Relaxed structures: Fm-3m Li2O(111) on Pnma BaCO3(001)

4 cells of Li2O(111) on 1 of BaCO3(001), with [1-21] along [010]; the film is strained by −2.9% and −4.8% in the plane and +2.1% along its normal. The learned potential PET-MAD placed the film on the substrate, for up to three pairs of terminations. DFT then relaxed up to 6 Å on each side of the interface, with the rest of the substrate held and the rest of the film rigid, and the same atoms of each slab alone.

The interface (10 Ba, 10 C, 56 Li and 58 O atoms), relaxed in r2SCAN+rVV10:
134
Lattice="5.3228 0 0 0 6.2714 0 0 0 53.76" pbc="T T F"
O 3.989 0.773 7.034
Ba 1.331 1.686 7.134
O 2.867 3.624 7.9
O 5.113 3.614 7.905
C 3.991 0.594 8.296
C 3.989 3.666 8.523
O 2.879 0.542 8.961
O 5.107 0.532 8.956
O 3.988 3.779 9.819
Ba 1.329 4.746 9.934
Ba 3.993 1.553 11.401
O 1.33 2.549 11.556
O 0.21 5.743 12.301
O 2.452 5.743 12.301
C 1.331 2.607 12.843
C 1.331 5.742 12.949
O 0.21 2.607 13.491
O 2.452 2.607 13.491
O 1.331 5.693 14.242
Ba 3.992 4.678 14.377
Ba 1.331 1.594 15.873
O 3.992 0.578 16.009
O 2.871 3.664 16.76
O 5.113 3.664 16.76
C 3.992 0.529 17.302
C 3.992 3.665 17.408
O 2.871 0.528 17.95
O 5.113 0.528 17.95
O 3.992 3.714 18.702
Ba 1.331 4.729 18.837
Ba 3.992 1.542 20.333
O 1.331 2.558 20.468
O 0.21 5.743 21.219
O 2.452 5.743 21.219
C 1.331 2.607 21.761
C 1.331 5.742 21.868
O 0.21 2.607 22.41
O 2.452 2.607 22.41
O 1.33 5.702 23.155
Ba 3.995 4.709 23.278
Ba 1.323 1.556 24.819
O 3.961 0.519 25.146
O 5.165 3.652 25.545
O 2.934 3.621 25.555
C 4.051 3.664 26.206
C 3.953 0.622 26.442
O 5.064 0.58 27.087
O 2.829 0.775 27.058
O 4.054 3.783 27.473
Ba 1.4 4.766 27.489
Li 2.407 1.707 29.069
Li 4.837 0.433 29.2
Li 4.697 3.469 29.287
O 1.343 3.533 29.864
Li 2.316 5.096 29.881
O 1.364 0.33 30.008
O 4.025 1.913 30.1
O 4.015 5.067 30.152
Li 0.526 1.938 30.574
Li 3.104 3.362 30.735
Li 0.384 5.082 30.709
Li 3.204 0.44 30.797
Li 1.337 0.375 32.045
Li 4.069 1.936 32.075
Li 1.322 3.49 32.083
Li 3.998 5.043 32.08
O 0.481 1.933 32.746
O 3.112 3.485 32.741
O 0.467 5.058 32.736
O 3.128 0.362 32.757
Li 4.908 0.355 33.419
Li 2.251 1.921 33.418
Li 4.899 3.496 33.43
Li 2.237 5.068 33.42
Li 3.118 0.359 34.759
Li 0.457 1.926 34.759
Li 3.118 3.494 34.759
Li 0.457 5.062 34.759
O 4.896 0.358 35.435
O 2.235 1.926 35.435
O 4.896 3.493 35.435
O 2.235 5.061 35.435
Li 1.351 0.358 36.113
Li 4.012 1.926 36.113
Li 1.351 3.494 36.113
Li 4.012 5.062 36.113
Li 4.892 0.359 37.448
Li 2.231 1.926 37.448
Li 4.892 3.494 37.448
Li 2.231 5.062 37.448
O 1.348 0.358 38.124
O 4.009 1.926 38.124
O 1.348 3.493 38.124
O 4.009 5.061 38.124
Li 3.125 0.358 38.803
Li 0.464 1.926 38.803
Li 3.125 3.494 38.803
Li 0.464 5.062 38.803
Li 1.344 0.359 40.138
Li 4.005 1.926 40.138
Li 1.344 3.494 40.138
Li 4.005 5.062 40.138
O 3.122 0.358 40.814
O 0.461 1.926 40.814
O 3.122 3.493 40.814
O 0.461 5.061 40.814
Li 4.899 0.358 41.493
Li 2.238 1.926 41.493
Li 4.899 3.494 41.493
Li 2.238 5.062 41.493
Li 3.116 0.357 42.808
Li 0.454 1.925 42.808
Li 3.116 3.493 42.808
Li 0.454 5.061 42.808
O 4.896 0.357 43.469
O 2.235 1.925 43.469
O 4.896 3.493 43.469
O 2.235 5.061 43.469
Li 1.346 0.357 44.148
Li 4.008 1.925 44.148
Li 1.346 3.492 44.148
Li 4.008 5.06 44.148
Li 4.886 0.358 45.474
Li 2.225 1.926 45.474
Li 4.886 3.494 45.474
Li 2.225 5.062 45.474
O 1.341 0.358 46.149
O 4.002 1.926 46.149
O 1.341 3.494 46.149
O 4.002 5.062 46.149
Li 3.111 0.357 46.808
Li 0.45 1.925 46.808
Li 3.111 3.493 46.808
Li 0.45 5.061 46.808

The strained slab of Fm-3m Li2O(111) alone (56 Li and 28 O atoms), relaxed in r2SCAN+rVV10:
84
Lattice="5.3228 0 0 0 6.2714 0 0 0 30.72" pbc="T T F"
Li 4.909 0.365 6.645
Li 2.247 1.932 6.645
Li 4.909 3.501 6.645
Li 2.247 5.069 6.645
O 1.36 0.365 7.303
O 4.021 1.933 7.302
O 1.36 3.501 7.303
O 4.021 5.068 7.303
Li 3.136 0.366 7.983
Li 0.475 1.933 7.983
Li 3.137 3.5 7.982
Li 0.475 5.068 7.983
Li 1.351 0.365 9.316
Li 4.013 1.933 9.317
Li 1.351 3.501 9.316
Li 4.012 5.069 9.315
O 3.128 0.366 9.992
O 0.467 1.933 9.992
O 3.128 3.501 9.992
O 0.467 5.069 9.992
Li 4.905 0.365 10.668
Li 2.243 1.933 10.668
Li 4.905 3.502 10.668
Li 2.244 5.069 10.668
Li 3.12 0.367 11.993
Li 0.458 1.935 11.993
Li 3.12 3.503 11.993
Li 0.458 5.071 11.993
O 4.898 0.366 12.669
O 2.237 1.934 12.669
O 4.898 3.502 12.669
O 2.237 5.07 12.669
Li 1.353 0.367 13.348
Li 4.014 1.934 13.348
Li 1.353 3.502 13.348
Li 4.014 5.07 13.348
Li 4.894 0.367 14.683
Li 2.233 1.935 14.683
Li 4.894 3.503 14.683
Li 2.233 5.071 14.683
O 1.35 0.366 15.359
O 4.011 1.934 15.359
O 1.35 3.502 15.359
O 4.011 5.07 15.359
Li 3.127 0.367 16.038
Li 0.465 1.934 16.038
Li 3.127 3.502 16.038
Li 0.465 5.07 16.038
Li 1.345 0.367 17.372
Li 4.007 1.935 17.372
Li 1.345 3.503 17.372
Li 4.007 5.071 17.372
O 3.124 0.366 18.049
O 0.463 1.934 18.049
O 3.124 3.502 18.049
O 0.463 5.07 18.049
Li 4.901 0.367 18.727
Li 2.24 1.934 18.727
Li 4.901 3.502 18.727
Li 2.24 5.07 18.727
Li 3.117 0.366 20.042
Li 0.456 1.934 20.042
Li 3.117 3.501 20.042
Li 0.456 5.069 20.042
O 4.898 0.366 20.703
O 2.237 1.933 20.703
O 4.898 3.501 20.703
O 2.237 5.069 20.703
Li 1.348 0.365 21.383
Li 4.009 1.933 21.383
Li 1.348 3.501 21.383
Li 4.009 5.069 21.383
Li 4.888 0.367 22.708
Li 2.226 1.935 22.708
Li 4.888 3.502 22.708
Li 2.226 5.07 22.708
O 1.342 0.367 23.384
O 4.004 1.935 23.384
O 1.342 3.502 23.384
O 4.004 5.07 23.384
Li 3.113 0.366 24.042
Li 0.452 1.934 24.042
Li 3.113 3.502 24.042
Li 0.452 5.069 24.042
